Relaxed structures from a DFT study of one NO molecule in amorphous silicon oxycarbide with 9% C and no H (modelled as Si42C10O64)

They can include metastable forms, forms that only their symmetry keeps from distorting, and reference structures, such as a clean host or a free molecule. Many lattices were held, and may come from another functional. Learned potentials proposed many of the starting structures, and made any amorphous part.

A cell of the film with one added NO (10 C, 1 N, 65 O and 42 Si atoms, net moment 1 μB), relaxed in r2SCAN+rVV10:
118
Lattice="11.5211 0.0333 0.2848 0.0338 11.5168 0.5109 0.2905 0.5199 11.7174" pbc="T T T"
O 0.22 8.861 0.519
Si 11.033 0.753 0.646
Si 7.887 7.441 0.698
O 4.848 2.682 0.89
C 4.266 5.544 0.91
O 9.695 1.363 1.365
O 1.591 4.482 1.449
Si 0.385 3.355 1.541
O 11.329 6.458 1.48
O 2.691 1.277 1.637
O 6.938 4.531 1.551
O 6.583 7.118 1.612
Si 9.947 5.62 1.661
O 8.756 8.445 1.651
O 5.888 10.24 1.793
Si 5.852 5.728 1.914
O 10.439 4.119 1.997
Si 0.498 9.318 2.043
Si 3.96 2.175 2.142
Si 2.916 5.147 2.178
C 0.233 11.148 2.222
O 7.379 1.435 2.399
Si 1.461 0.681 2.568
O 1.956 8.871 2.569
Si 8.892 1.066 2.716
N 6.113 10.01 2.913
O 9.244 6.271 2.963
O 4.845 1.169 3.054
C 0.729 2.341 3.123
O 2.552 6.463 3.102
Si 9.183 7.902 3.149
C 3.546 3.692 3.197
O 5.511 5.634 3.494
Si 6.297 1.636 3.57
O 9.037 11.002 3.627
C 10.733 8.711 3.666
Si 2.431 7.939 3.814
O 6.28 3.194 3.913
Si 10.55 10.515 3.888
O 9.527 1.764 4.035
Si 2.066 3.22 4.14
Si 5.069 4.211 4.159
O 2.151 11.226 4.228
O 8.094 8.069 4.32
O 3.861 8.569 4.301
Si 10.871 2.389 4.669
O 1.374 4.579 4.729
O 6.78 0.855 4.862
O 10.408 3.878 5.146
O 2.532 2.216 5.343
O 11.27 10.854 5.317
Si 11.157 8.028 5.395
C 1.389 8.451 5.382
Si 1.323 10.366 5.359
O 10.982 6.411 5.459
O 3.578 6.491 5.727
O 5.867 7.753 5.678
Si 4.3 7.973 5.748
Si 7.351 8.322 5.709
O 5.017 4.325 5.767
Si 11.475 4.916 5.758
O 11.538 1.735 6.038
O 7.327 9.906 5.968
Si 1.527 1.38 6.305
Si 6.537 11.221 6.429
O 4.938 10.92 6.458
Si 4.145 5.296 6.683
O 10.301 8.612 6.684
C 1.898 11.086 6.927
O 0.237 4.58 7.045
O 8.024 7.593 6.985
Si 1.838 8.08 7.243
O 2.93 4.435 7.261
C 3.647 8.643 7.412
Si 3.679 10.576 7.427
O 4.982 6.08 7.822
O 7.171 11.728 7.818
O 1.81 1.79 7.856
Si 1.546 4.957 7.923
O 1.612 6.588 7.858
Si 9.19 8.307 7.853
O 0.843 8.976 8.23
Si 0.882 10.581 8.434
Si 4.612 7.481 8.572
O 8.663 9.668 8.576
O 3.939 11.588 8.728
Si 2.624 0.818 8.918
O 11.018 11.446 8.927
O 9.65 7.266 9.001
O 5.966 8.216 9.078
Si 7.798 10.958 9.089
O 1.535 4.22 9.348
Si 10.258 0.812 9.598
O 10.418 2.442 9.563
O 1.73 11.027 9.768
O 3.836 6.969 9.903
O 6.49 10.584 9.999
O 8.735 11.939 9.96
O 10.679 5.071 10.069
O 2.813 1.809 10.158
Si 10.232 6.611 10.358
Si 6.195 9.069 10.45
Si 2.169 3.287 10.519
Si 10.494 3.593 10.736
O 11.578 7.486 10.7
O 3.549 4.13 10.861
O 6.439 4.76 10.918
O 7.615 8.654 11.09
O 8.953 3.722 11.392
O 4.92 8.751 11.423
Si 3.948 7.41 11.468
C 0.553 2.974 11.582
Si 4.939 4.503 11.637
O 10.897 11.931 11.567
Si 7.899 4.915 11.767
O 2.402 7.699 11.839
Si 0.803 7.851 11.782
C 9.1 6.438 11.858

A cell of the film with one added NO (10 C, 1 N, 65 O and 42 Si atoms, net moment 1 μB), relaxed in r2SCAN+rVV10:
118
Lattice="11.5211 0.0333 0.2848 0.0338 11.5168 0.5109 0.2905 0.5199 11.7174" pbc="T T T"
O 0.225 8.795 0.401
Si 11.04 0.686 0.528
Si 7.892 7.379 0.576
O 4.854 2.617 0.77
C 4.271 5.477 0.79
O 9.7 1.295 1.245
O 1.594 4.417 1.331
Si 0.387 3.29 1.423
O 6.943 4.47 1.433
O 11.334 6.395 1.365
O 2.694 1.21 1.517
Si 9.951 5.559 1.546
O 6.587 7.058 1.491
O 8.765 8.382 1.524
Si 5.856 5.667 1.794
O 10.442 4.056 1.881
Si 0.501 9.25 1.926
Si 3.967 2.104 2.02
Si 2.921 5.078 2.059
C 0.238 11.08 2.105
O 7.386 1.366 2.277
Si 1.467 0.614 2.449
O 1.958 8.801 2.454
Si 8.898 0.997 2.596
O 9.244 6.212 2.846
O 4.857 1.092 2.921
C 0.732 2.274 3.004
O 2.56 6.393 2.985
Si 9.18 7.845 3.026
C 3.55 3.62 3.076
Si 6.303 1.571 3.444
O 5.514 5.568 3.374
C 10.734 8.645 3.55
O 9.044 10.936 3.515
Si 2.441 7.871 3.695
O 6.283 3.128 3.789
Si 10.556 10.449 3.773
O 9.53 1.699 3.915
Si 2.069 3.151 4.021
Si 5.071 4.144 4.036
O 2.158 11.161 4.111
O 8.068 8.024 4.176
O 3.873 8.494 4.186
Si 10.874 2.322 4.549
O 1.378 4.51 4.611
O 6.776 0.785 4.737
O 10.41 3.811 5.025
O 2.535 2.147 5.224
Si 1.331 10.298 5.241
O 11.278 10.787 5.201
O 10.986 6.344 5.336
Si 11.167 7.961 5.274
C 1.398 8.383 5.263
O 5.014 4.253 5.642
Si 11.477 4.849 5.638
O 3.578 6.418 5.616
O 5.871 7.672 5.574
Si 4.303 7.898 5.633
Si 7.351 8.253 5.585
O 7.315 9.837 5.844
O 11.541 1.668 5.919
Si 1.53 1.312 6.187
Si 6.539 11.158 6.312
O 4.941 10.861 6.353
Si 4.142 5.216 6.566
O 10.316 8.546 6.565
O 8.043 7.525 6.85
C 1.903 11.017 6.811
O 0.232 4.515 6.926
O 2.92 4.36 7.135
Si 1.843 8.01 7.125
C 3.653 8.572 7.297
Si 3.682 10.507 7.317
O 1.807 1.722 7.739
O 4.979 5.996 7.709
O 1.613 6.519 7.741
Si 9.201 8.239 7.728
O 7.19 11.666 7.693
Si 1.543 4.889 7.803
O 0.847 8.907 8.113
O 5.56 2.743 8.265
Si 0.883 10.511 8.315
O 8.668 9.597 8.448
Si 4.615 7.403 8.453
O 3.938 11.522 8.619
Si 2.618 0.751 8.802
O 11.02 11.379 8.806
O 9.655 7.199 8.88
O 5.976 8.127 8.955
Si 7.807 10.889 8.965
O 1.534 4.152 9.228
N 5.971 2.314 9.268
O 10.415 2.372 9.447
Si 10.262 0.742 9.482
O 1.728 10.958 9.651
O 3.837 6.899 9.786
O 8.742 11.858 9.849
O 10.679 5.003 9.95
O 6.488 10.508 9.858
O 2.811 1.743 10.041
Si 10.237 6.544 10.239
Si 6.201 8.993 10.318
Si 2.169 3.223 10.402
Si 10.494 3.525 10.618
O 11.585 7.416 10.582
O 3.546 4.068 10.746
O 6.446 4.707 10.799
O 7.621 8.594 10.968
O 8.954 3.657 11.275
Si 3.953 7.343 11.35
O 4.928 8.683 11.297
O 10.908 11.863 11.448
C 0.554 2.909 11.465
Si 4.942 4.435 11.515
Si 7.906 4.854 11.652
C 9.106 6.375 11.74
O 2.408 7.635 11.722
Si 0.809 7.785 11.665

A cell of the film with one added NO (10 C, 1 N, 65 O and 42 Si atoms, net moment 1 μB), relaxed in r2SCAN+rVV10:
118
Lattice="12.1767 0.158 0.2167 0.1586 11.6059 -0.4266 0.2166 -0.4225 12.1184" pbc="T T T"
Si 0.809 10.447 -0.278
Si 2.37 4.039 0.133
O 7.179 9.499 0.178
Si 4.469 6.005 0.281
C 4.895 7.828 0.528
C 3.712 2.784 0.564
Si 3.102 8.579 0.651
Si 11.927 4.821 0.838
Si 5.445 3.279 0.932
O 3.472 0.13 1.03
O 10.742 5.885 1.023
O 6.44 1.966 1.056
C 11.387 3.038 1.133
C 1.685 7.431 1.121
Si 9.442 2.857 1.228
O 0.524 10.079 1.274
C 8.33 4.488 1.397
Si 7.711 9.875 1.632
C 1.28 4.521 1.685
O 7.567 11.439 1.684
Si 3.146 1.526 1.793
O 3.8 5.735 1.83
O 3.149 9.622 1.895
Si 9.54 5.65 2.03
Si 0.566 8.631 1.994
O 9.259 9.657 2.025
O 1.583 1.73 2.202
O 11.287 8.119 2.244
Si 7.288 1.385 2.348
Si 2.222 6.033 2.288
Si 5.739 7.735 2.304
Si 0.519 2.954 2.395
O 8.932 7.071 2.427
O 8.776 2.035 2.49
O 5.7 3.867 2.455
O 6.391 6.293 2.586
O 6.899 8.842 2.566
Si 6.998 4.787 2.73
Si 9.813 8.372 2.799
O 5.245 10.832 2.991
O 3.939 1.551 3.21
Si 4.065 9.733 3.203
O 10.195 4.908 3.332
O 4.637 8.221 3.421
O 0.945 8.849 3.558
O 6.493 1.49 3.775
O 2.016 6.524 3.863
Si 5.088 0.742 4.022
O 12.2 3.082 4.163
O 7.708 4.548 4.181
O 9.784 8.443 4.408
O 3.165 10.31 4.382
N 3.094 3.976 4.633
Si 9.269 4.615 4.647
Si 1.129 7.684 4.668
O 4.085 4.212 5.197
O 9.822 3.234 5.292
O 11.894 7.14 5.275
O 9.517 5.936 5.548
Si 10.299 7.367 5.505
Si 3.481 11.4 5.542
O 4.706 0.57 5.602
Si 11.416 2.979 5.587
O 2.157 0.907 5.959
O 1.709 8.43 6.003
O 11.762 1.586 6.359
O 11.793 4.146 6.656
O 9.95 8.025 6.919
O 3.351 10.459 6.869
O 0.815 10.902 6.943
Si 0.883 0.879 6.966
Si 1.909 9.672 7.06
Si 11.146 4.537 8.103
O 1.339 1.832 8.203
O 11.295 6.143 8.211
O 9.593 4.022 8.25
Si 10.334 7.428 8.36
O 1.859 9.054 8.546
O 2.36 4.348 8.805
O 7.049 3.347 9.13
O 11.037 8.696 9.067
Si 1.331 3.118 9.226
O 4.961 4.923 9.173
O 9.032 6.891 9.167
O 3.361 6.97 9.223
O 11.991 3.848 9.29
Si 8.664 3.268 9.351
O 9.142 1.715 9.456
Si 3.435 5.346 9.547
Si 2.317 8.128 9.772
O 4.657 2.462 9.967
Si 5.707 3.723 9.984
O 9.881 10.941 10.081
O 6.88 7.849 10.227
O 1.148 7.17 10.403
Si 10.571 9.499 10.388
O 3.613 0.144 10.591
Si 8.419 7.408 10.568
Si 9.892 0.936 10.661
O 11.476 1.302 10.663
O 8.864 3.98 10.793
Si 3.558 1.728 10.931
C 1.813 2.463 10.916
O 5.306 9.817 11.012
O 9.498 8.514 11.095
C 2.667 9.207 11.284
O 11.888 9.717 11.262
Si 3.902 10.568 11.269
O 0.511 4.941 11.365
C 3.181 5.202 11.374
Si 6.116 8.512 11.503
Si 0.37 1.466 11.636
Si 1.576 6.16 11.607
O 8.238 6.279 11.723
C 6.061 4.262 11.798
Si 7.91 4.69 11.916
O 0.967 0.023 12.111
O 9.285 1.484 12.065

A cell of the film with one added NO (10 C, 1 N, 65 O and 42 Si atoms, net moment 1 μB), relaxed in r2SCAN+rVV10:
118
Lattice="12.1767 0.158 0.2167 0.1586 11.6059 -0.4266 0.2166 -0.4225 12.1184" pbc="T T T"
Si 0.813 10.448 -0.283
Si 2.373 4.039 0.13
O 7.184 9.495 0.176
Si 4.471 6.005 0.277
C 4.897 7.829 0.524
C 3.714 2.784 0.56
Si 3.105 8.581 0.645
Si 11.929 4.821 0.838
Si 5.446 3.28 0.93
O 3.473 0.13 1.024
O 10.744 5.885 1.022
O 6.443 1.969 1.054
C 11.39 3.039 1.131
C 1.686 7.435 1.114
Si 9.443 2.858 1.226
O 0.529 10.083 1.27
C 8.331 4.488 1.395
Si 7.712 9.876 1.63
C 1.285 4.521 1.685
O 7.564 11.44 1.676
Si 3.149 1.526 1.788
O 3.801 5.737 1.827
O 3.152 9.622 1.89
Si 9.541 5.651 2.027
Si 0.567 8.634 1.988
O 9.259 9.661 2.026
O 1.585 1.729 2.198
O 11.288 8.123 2.233
Si 7.289 1.385 2.346
Si 2.222 6.04 2.28
Si 5.74 7.735 2.301
Si 0.521 2.953 2.393
O 8.934 7.074 2.421
O 8.778 2.034 2.488
O 5.699 3.868 2.454
O 6.393 6.294 2.582
O 6.899 8.843 2.564
Si 6.997 4.788 2.728
Si 9.815 8.374 2.794
O 5.247 10.832 2.991
O 3.943 1.551 3.202
Si 4.066 9.733 3.199
O 10.197 4.91 3.33
O 4.638 8.221 3.418
O 0.943 8.849 3.553
O 6.495 1.49 3.773
O 2.02 6.527 3.855
Si 5.088 0.744 4.018
O 12.204 3.082 4.162
O 7.709 4.548 4.179
O 9.791 8.441 4.403
O 3.164 10.312 4.377
Si 9.27 4.616 4.645
Si 1.132 7.683 4.662
O 2.975 3.91 4.869
O 9.825 3.235 5.288
O 11.898 7.135 5.269
N 3.971 4.231 5.382
O 9.52 5.935 5.547
Si 10.304 7.366 5.5
Si 3.48 11.401 5.536
O 4.703 0.576 5.599
Si 11.418 2.979 5.585
O 2.154 0.906 5.955
O 1.71 8.43 5.997
O 11.761 1.586 6.357
O 11.796 4.146 6.654
O 9.957 8.026 6.914
O 3.351 10.459 6.863
O 0.815 10.901 6.941
Si 0.882 0.878 6.964
Si 1.909 9.672 7.055
Si 11.148 4.538 8.1
O 1.339 1.831 8.2
O 9.596 4.022 8.248
O 11.297 6.143 8.208
Si 10.337 7.429 8.355
O 1.861 9.053 8.54
O 2.362 4.348 8.801
O 7.052 3.347 9.128
O 11.039 8.697 9.063
Si 1.333 3.118 9.223
O 4.965 4.925 9.171
O 9.034 6.893 9.162
O 3.364 6.969 9.218
Si 8.666 3.268 9.349
O 11.994 3.849 9.287
O 9.143 1.715 9.453
Si 3.438 5.346 9.542
Si 2.32 8.127 9.767
O 4.658 2.464 9.962
Si 5.71 3.724 9.981
O 9.885 10.941 10.079
O 6.882 7.849 10.224
O 1.15 7.169 10.397
Si 10.574 9.499 10.385
O 3.617 0.144 10.586
Si 8.421 7.408 10.564
Si 9.894 0.936 10.659
O 11.478 1.305 10.66
O 8.866 3.978 10.791
Si 3.561 1.729 10.926
C 1.815 2.464 10.913
O 5.311 9.818 11.01
O 9.501 8.513 11.092
C 2.67 9.207 11.278
O 11.891 9.715 11.258
Si 3.905 10.568 11.263
O 0.513 4.94 11.365
C 3.184 5.202 11.37
Si 6.119 8.511 11.499
Si 0.372 1.467 11.633
Si 1.579 6.16 11.602
O 8.241 6.279 11.717
C 6.063 4.262 11.796
Si 7.912 4.69 11.914
O 0.97 0.024 12.105
O 9.288 1.484 12.063

A cell of the film with one added NO (10 C, 1 N, 65 O and 42 Si atoms, net moment 1 μB), relaxed in r2SCAN+rVV10:
118
Lattice="12.1767 0.158 0.2167 0.1586 11.6059 -0.4266 0.2166 -0.4225 12.1184" pbc="T T T"
Si 0.81 10.446 -0.283
Si 2.373 4.039 0.126
O 7.18 9.503 0.175
Si 4.471 6.006 0.273
C 4.897 7.829 0.523
C 3.714 2.784 0.557
Si 3.104 8.58 0.644
Si 11.929 4.821 0.837
Si 5.446 3.28 0.928
O 3.473 0.13 1.024
O 10.744 5.886 1.019
O 6.441 1.967 1.053
C 11.387 3.039 1.13
C 1.686 7.434 1.11
Si 9.44 2.859 1.225
O 0.528 10.081 1.27
C 8.33 4.49 1.392
Si 7.711 9.878 1.629
C 1.286 4.519 1.682
O 7.567 11.442 1.684
Si 3.147 1.527 1.787
O 3.8 5.737 1.821
O 3.151 9.621 1.889
Si 9.541 5.651 2.024
Si 0.568 8.631 1.988
O 9.259 9.659 2.022
O 1.582 1.728 2.192
O 11.288 8.121 2.235
Si 7.287 1.387 2.347
Si 2.222 6.039 2.276
Si 5.738 7.737 2.3
Si 0.518 2.952 2.389
O 8.933 7.073 2.42
O 8.775 2.037 2.488
O 5.699 3.869 2.45
O 6.392 6.296 2.583
O 6.897 8.846 2.562
Si 6.996 4.789 2.727
Si 9.815 8.373 2.793
O 5.241 10.84 2.987
O 3.936 1.561 3.204
Si 4.065 9.737 3.198
O 10.198 4.909 3.326
O 4.638 8.224 3.42
O 0.947 8.843 3.552
O 6.491 1.495 3.772
O 2.012 6.517 3.849
Si 5.082 0.752 4.018
O 12.212 3.084 4.163
O 7.711 4.548 4.175
O 9.789 8.441 4.402
O 3.161 10.313 4.376
Si 9.271 4.615 4.641
Si 1.133 7.676 4.662
O 9.826 3.233 5.282
O 11.896 7.136 5.272
N 4.546 5.336 5.378
O 9.52 5.934 5.544
Si 10.303 7.366 5.499
Si 3.478 11.403 5.536
O 4.702 0.575 5.598
Si 11.418 2.977 5.582
O 2.152 0.908 5.956
O 1.714 8.427 5.995
O 3.81 5.679 6.214
O 11.759 1.583 6.354
O 11.796 4.143 6.653
O 9.952 8.025 6.913
O 3.35 10.459 6.862
O 0.813 10.897 6.937
Si 0.878 0.875 6.964
Si 1.91 9.669 7.052
Si 11.147 4.537 8.098
O 1.333 1.828 8.201
O 9.595 4.02 8.245
O 11.295 6.142 8.205
Si 10.334 7.428 8.354
O 1.86 9.053 8.538
O 2.362 4.344 8.798
O 7.051 3.346 9.124
O 11.037 8.696 9.062
Si 1.331 3.117 9.222
O 4.965 4.921 9.166
O 9.032 6.892 9.161
O 3.366 6.972 9.219
Si 8.665 3.267 9.346
O 11.992 3.85 9.287
O 9.142 1.714 9.452
Si 3.438 5.347 9.535
Si 2.319 8.128 9.765
O 4.658 2.462 9.961
Si 5.709 3.722 9.979
O 9.884 10.94 10.078
O 6.881 7.85 10.223
O 1.149 7.169 10.394
Si 10.572 9.498 10.384
O 3.614 0.143 10.585
Si 8.42 7.407 10.563
Si 9.892 0.936 10.658
O 11.476 1.305 10.659
O 8.864 3.979 10.788
Si 3.559 1.728 10.925
C 1.814 2.463 10.912
O 5.307 9.818 11.006
O 9.498 8.514 11.091
C 2.668 9.207 11.277
O 11.889 9.713 11.258
Si 3.903 10.569 11.263
O 0.514 4.939 11.363
C 3.184 5.202 11.364
Si 6.118 8.514 11.498
Si 0.371 1.466 11.631
Si 1.579 6.16 11.598
O 8.239 6.279 11.717
C 6.062 4.262 11.792
Si 7.911 4.69 11.912
O 0.967 0.022 12.104
O 9.286 1.484 12.062

A cell of the film with one added NO (10 C, 1 N, 65 O and 42 Si atoms, net moment 1 μB), relaxed in r2SCAN+rVV10:
118
Lattice="12.1767 0.158 0.2167 0.1586 11.6059 -0.4266 0.2166 -0.4225 12.1184" pbc="T T T"
Si 0.812 10.445 -0.283
Si 2.375 4.039 0.122
O 7.182 9.505 0.173
Si 4.473 6.005 0.269
C 4.899 7.829 0.52
C 3.715 2.784 0.555
Si 3.106 8.58 0.64
Si 11.931 4.821 0.833
Si 5.447 3.28 0.927
O 3.474 0.131 1.022
O 10.746 5.885 1.016
O 6.443 1.968 1.052
C 11.389 3.039 1.128
C 1.688 7.433 1.105
Si 9.443 2.858 1.223
O 0.531 10.08 1.27
C 8.332 4.49 1.39
Si 7.714 9.878 1.627
C 1.287 4.519 1.678
O 7.572 11.442 1.684
Si 3.149 1.527 1.785
O 3.802 5.734 1.816
O 3.153 9.621 1.885
Si 9.544 5.651 2.022
Si 0.571 8.629 1.985
O 9.262 9.658 2.02
O 1.583 1.728 2.191
O 11.291 8.12 2.23
Si 7.289 1.388 2.347
Si 2.223 6.038 2.269
Si 5.74 7.738 2.297
Si 0.52 2.952 2.387
O 5.702 3.87 2.45
O 8.936 7.073 2.418
O 8.777 2.038 2.487
O 6.394 6.297 2.58
O 6.9 8.846 2.56
Si 6.999 4.791 2.723
Si 9.819 8.373 2.789
O 5.243 10.841 2.984
O 3.938 1.562 3.202
Si 4.066 9.738 3.195
O 10.199 4.909 3.324
O 4.64 8.226 3.416
O 0.95 8.839 3.549
O 6.492 1.496 3.771
O 2.017 6.514 3.843
Si 5.084 0.753 4.016
O 12.213 3.086 4.162
O 7.71 4.551 4.174
O 9.796 8.44 4.399
O 3.162 10.315 4.372
Si 9.272 4.617 4.639
Si 1.139 7.672 4.66
O 9.826 3.234 5.281
O 11.902 7.13 5.269
O 4.444 5.314 5.545
O 9.522 5.935 5.542
Si 10.309 7.365 5.497
Si 3.478 11.403 5.532
O 4.702 0.574 5.596
Si 11.418 2.978 5.58
O 2.152 0.908 5.953
O 1.713 8.431 5.991
N 3.655 5.717 6.3
O 11.759 1.584 6.352
O 11.798 4.143 6.652
O 9.96 8.025 6.91
O 3.35 10.46 6.859
O 0.813 10.898 6.937
Si 0.879 0.875 6.962
Si 1.91 9.67 7.05
Si 11.148 4.536 8.097
O 1.334 1.829 8.198
O 9.596 4.019 8.243
O 11.297 6.141 8.205
Si 10.338 7.428 8.352
O 1.863 9.052 8.536
O 2.362 4.342 8.798
O 7.055 3.341 9.128
O 11.039 8.696 9.062
Si 1.331 3.116 9.221
O 4.97 4.92 9.165
O 9.033 6.893 9.157
O 3.374 6.975 9.222
Si 8.669 3.265 9.346
O 11.993 3.848 9.286
O 9.147 1.713 9.45
Si 3.442 5.347 9.528
Si 2.322 8.129 9.763
O 4.659 2.461 9.959
Si 5.712 3.72 9.979
O 9.885 10.939 10.078
O 6.883 7.852 10.221
O 1.152 7.168 10.389
Si 10.574 9.497 10.383
O 3.615 0.143 10.583
Si 8.422 7.407 10.56
Si 9.895 0.934 10.657
O 11.478 1.303 10.658
O 8.87 3.979 10.787
Si 3.561 1.728 10.923
C 1.815 2.462 10.91
O 5.309 9.818 11.004
O 9.5 8.512 11.09
C 2.669 9.208 11.275
O 11.89 9.712 11.259
Si 3.904 10.569 11.261
O 0.516 4.939 11.36
C 3.187 5.201 11.359
Si 6.12 8.515 11.496
Si 0.373 1.465 11.631
Si 1.582 6.159 11.593
O 8.24 6.279 11.713
C 6.065 4.261 11.791
Si 7.913 4.69 11.909
O 0.968 0.022 12.104
O 9.288 1.484 12.06

A cell of the film with one added NO (10 C, 1 N, 65 O and 42 Si atoms, net moment 1 μB), relaxed in r2SCAN+rVV10:
118
Lattice="12.1767 0.158 0.2167 0.1586 11.6059 -0.4266 0.2166 -0.4225 12.1184" pbc="T T T"
Si 0.834 10.45 -0.269
O 0.774 0.449 -0.001
Si 2.395 4.042 0.14
O 7.202 9.512 0.185
Si 4.495 6.009 0.288
C 4.921 7.833 0.536
C 3.737 2.786 0.569
Si 3.129 8.585 0.66
Si 11.952 4.824 0.848
Si 5.469 3.281 0.94
O 3.497 0.134 1.035
O 10.767 5.889 1.032
O 6.465 1.97 1.067
C 11.412 3.042 1.141
C 1.711 7.437 1.128
Si 9.466 2.862 1.236
O 0.552 10.085 1.284
C 8.354 4.492 1.404
Si 7.737 9.881 1.639
C 1.306 4.525 1.696
O 7.595 11.445 1.7
Si 3.171 1.529 1.799
O 3.825 5.739 1.837
O 3.178 9.628 1.904
Si 9.564 5.653 2.037
Si 0.593 8.635 2.002
O 9.286 9.66 2.029
O 1.607 1.732 2.208
O 11.314 8.123 2.249
Si 2.246 6.04 2.294
Si 5.764 7.741 2.311
Si 7.313 1.391 2.361
Si 0.543 2.956 2.404
O 8.957 7.076 2.434
O 8.801 2.042 2.501
O 5.723 3.872 2.463
O 6.416 6.298 2.592
O 6.925 8.847 2.572
Si 7.021 4.792 2.736
Si 9.84 8.376 2.804
O 5.272 10.84 3.007
O 3.964 1.554 3.214
Si 4.093 9.74 3.213
O 10.219 4.911 3.339
O 4.665 8.228 3.43
O 0.972 8.85 3.566
O 6.517 1.5 3.786
O 2.048 6.527 3.871
Si 5.111 0.754 4.033
O 12.217 3.077 4.169
O 7.73 4.555 4.188
O 9.815 8.447 4.413
O 3.19 10.316 4.392
Si 9.291 4.621 4.655
Si 1.159 7.685 4.677
N 2.906 3.886 4.926
O 9.842 3.239 5.3
O 11.924 7.14 5.283
O 3.941 3.887 5.458
Si 10.329 7.371 5.511
Si 3.502 11.41 5.549
O 4.724 0.586 5.613
Si 11.435 2.981 5.594
O 9.543 5.941 5.555
O 2.173 0.914 5.962
O 1.738 8.435 6.011
O 11.779 1.589 6.368
O 11.814 4.148 6.663
O 9.981 8.03 6.925
O 3.372 10.473 6.879
O 0.836 10.905 6.95
Si 0.901 0.883 6.974
Si 1.933 9.678 7.068
Si 11.169 4.54 8.11
O 1.36 1.835 8.21
O 11.319 6.146 8.219
O 9.616 4.025 8.258
Si 10.36 7.432 8.367
O 1.885 9.059 8.553
O 2.383 4.351 8.812
O 7.073 3.349 9.137
O 11.062 8.699 9.077
Si 1.354 3.122 9.234
O 4.985 4.926 9.18
O 9.056 6.897 9.172
O 3.386 6.973 9.23
O 12.015 3.852 9.297
Si 8.687 3.27 9.359
O 9.166 1.717 9.464
Si 3.459 5.349 9.554
Si 2.342 8.132 9.78
O 4.679 2.464 9.97
Si 5.73 3.725 9.989
O 9.906 10.943 10.091
O 6.905 7.853 10.236
O 1.173 7.174 10.411
Si 10.595 9.502 10.398
O 3.635 0.147 10.597
Si 8.443 7.41 10.574
Si 9.916 0.939 10.67
O 11.5 1.307 10.67
O 8.887 3.982 10.801
Si 3.581 1.731 10.936
C 1.836 2.467 10.923
O 5.329 9.82 11.015
O 9.522 8.516 11.104
C 2.691 9.21 11.292
O 11.912 9.718 11.273
Si 3.926 10.572 11.274
O 0.536 4.945 11.375
C 3.206 5.206 11.381
Si 6.141 8.518 11.51
Si 0.394 1.47 11.643
Si 1.602 6.164 11.615
O 8.263 6.282 11.728
C 6.085 4.264 11.804
Si 7.933 4.693 11.923
O 9.31 1.487 12.074

A cell of the film with one added NO (10 C, 1 N, 65 O and 42 Si atoms, net moment 1 μB), relaxed in r2SCAN+rVV10:
118
Lattice="12.1767 0.158 0.2167 0.1586 11.6059 -0.4266 0.2166 -0.4225 12.1184" pbc="T T T"
Si 0.834 10.453 -0.272
Si 2.397 4.045 0.139
O 7.201 9.517 0.181
Si 4.496 6.012 0.285
C 4.922 7.836 0.532
C 3.738 2.789 0.567
Si 3.129 8.588 0.656
Si 11.954 4.827 0.849
Si 5.47 3.285 0.938
O 3.498 0.135 1.031
O 10.769 5.891 1.03
O 6.466 1.974 1.065
C 11.413 3.045 1.141
C 1.711 7.44 1.124
Si 9.466 2.864 1.235
O 0.551 10.088 1.281
C 8.355 4.495 1.4
Si 7.738 9.885 1.635
C 1.31 4.527 1.696
O 7.598 11.449 1.697
Si 3.172 1.53 1.796
O 3.826 5.742 1.834
O 3.178 9.63 1.9
Si 9.566 5.656 2.035
Si 0.592 8.638 1.999
O 9.286 9.662 2.025
O 1.608 1.734 2.205
O 11.314 8.125 2.245
Si 2.248 6.045 2.291
Si 5.766 7.744 2.306
Si 7.313 1.394 2.36
Si 0.544 2.958 2.402
O 8.958 7.078 2.433
O 8.801 2.045 2.5
O 5.723 3.877 2.461
O 6.418 6.302 2.588
O 6.927 8.851 2.568
Si 7.023 4.795 2.732
Si 9.84 8.379 2.801
O 5.271 10.844 3.002
O 3.961 1.558 3.212
Si 4.093 9.742 3.208
O 10.221 4.912 3.336
O 4.667 8.23 3.425
O 0.969 8.854 3.563
O 6.516 1.502 3.784
O 2.048 6.533 3.865
Si 5.109 0.758 4.032
O 12.229 3.084 4.172
O 7.732 4.558 4.185
O 9.815 8.45 4.411
O 3.189 10.313 4.389
Si 9.293 4.622 4.652
Si 1.158 7.687 4.672
O 2.902 3.909 5.053
O 9.846 3.241 5.296
O 11.922 7.14 5.276
Si 10.329 7.373 5.507
Si 3.503 11.402 5.548
O 4.725 0.576 5.612
Si 11.439 2.984 5.593
N 3.867 3.599 5.629
O 9.543 5.943 5.551
O 2.176 0.909 5.964
O 1.732 8.436 6.008
O 11.783 1.59 6.366
O 11.818 4.15 6.663
O 9.983 8.031 6.922
O 3.371 10.465 6.877
Si 0.903 0.882 6.975
O 0.835 10.906 6.952
Si 1.93 9.676 7.066
Si 11.17 4.543 8.109
O 1.362 1.839 8.207
O 11.321 6.148 8.217
O 9.617 4.027 8.255
Si 10.361 7.434 8.364
O 1.88 9.058 8.551
O 2.382 4.356 8.811
O 7.073 3.353 9.133
O 11.062 8.702 9.073
Si 1.355 3.125 9.232
O 4.986 4.931 9.178
O 9.057 6.899 9.169
O 3.386 6.976 9.228
O 12.015 3.853 9.296
Si 8.687 3.273 9.355
O 9.166 1.721 9.462
Si 3.459 5.352 9.552
Si 2.341 8.133 9.778
O 4.679 2.469 9.969
Si 5.731 3.729 9.987
O 9.907 10.947 10.088
O 6.906 7.856 10.232
O 1.172 7.175 10.409
Si 10.596 9.505 10.394
O 3.636 0.15 10.593
Si 8.445 7.413 10.571
Si 9.916 0.942 10.668
O 11.5 1.311 10.669
O 8.888 3.985 10.797
Si 3.582 1.735 10.934
C 1.837 2.47 10.922
O 5.329 9.822 11.01
O 9.522 8.52 11.101
C 2.691 9.213 11.288
O 11.912 9.72 11.269
Si 3.926 10.574 11.27
O 0.538 4.945 11.375
C 3.207 5.208 11.379
Si 6.142 8.521 11.506
Si 0.395 1.473 11.642
Si 1.603 6.166 11.613
O 8.264 6.285 11.726
C 6.085 4.267 11.802
Si 7.934 4.696 11.92
O 0.991 0.029 12.115
O 9.311 1.49 12.073
